Relaxed point defects in LaAsSr4Se4 (I4/m)

Each is one defect in a periodic cell, named by the atoms that it adds and removes. Nearby atoms may have rearranged, and its site needn't be the most stable one. Unless it was free, the lattice is the bulk crystal's, which may come from another functional.

One Se vacancy (As6La6Se23Sr24), relaxed in r2SCAN+rVV10:
59
Lattice="0 -9.8735 -6.2041 -9.8735 -9.8735 -12.4082 9.8735 -9.8735 -18.6123" pbc="T T T"
Sr -0.961 -26.693 -34.125
Se 0.945 -22.66 -31.021
Sr 2.931 -18.784 -27.961
Se -2.018 -23.736 -27.918
Sr 0.962 -22.677 -27.919
Se 3.988 -21.763 -27.921
Sr -2.932 -20.709 -27.916
As 0.004 -19.748 -27.932
Sr -5.9 -21.757 -24.814
Se -2.919 -20.696 -24.817
La 0.002 -19.747 -24.819
Se 2.916 -18.798 -24.838
Sr 5.887 -17.732 -24.818
Se -0.948 -16.829 -24.817
Sr 2.007 -15.772 -24.819
Sr -6.941 -18.785 -21.672
Sr 2.929 -18.786 -21.714
Se -3.99 -17.729 -21.709
Se 5.882 -17.73 -21.715
Sr -0.96 -16.82 -21.714
Se 2.017 -15.76 -21.715
La 4.936 -14.809 -21.714
Se 7.857 -13.863 -21.714
Sr -3.96 -17.738 -18.612
Se -0.948 -16.833 -18.611
Sr -7.87 -15.777 -18.612
Sr 2.009 -15.777 -18.61
As -4.944 -14.823 -18.612
As 4.935 -14.809 -18.613
Sr -2.01 -13.851 -18.612
Sr 7.862 -13.852 -18.612
Se 0.944 -12.796 -18.612
Sr 3.966 -11.882 -18.614
Se 6.946 -10.816 -18.612
La 9.836 -9.887 -18.613
Se -7.855 -15.761 -15.515
La -4.936 -14.808 -15.508
La 4.937 -14.809 -15.512
Se -2.017 -13.864 -15.511
Sr 0.961 -12.803 -15.509
Se -5.884 -11.889 -15.508
Se 3.988 -11.89 -15.51
Sr -2.927 -10.835 -15.508
As 0.002 -9.875 -15.51
As -4.943 -14.793 -12.408
Sr -2.009 -13.848 -12.408
Se 0.948 -12.802 -12.407
Sr -5.905 -11.863 -12.408
Se -2.913 -10.82 -12.406
La 0.007 -9.876 -12.406
Se 2.921 -8.929 -12.386
Sr 5.895 -7.867 -12.406
Sr -2.931 -10.836 -9.31
As 0.006 -9.875 -9.29
Se -3.991 -7.855 -9.31
Sr -0.959 -6.946 -9.303
Se 2.02 -5.887 -9.301
Se -0.95 -6.96 -6.204
Sr 0.963 -2.929 -3.102
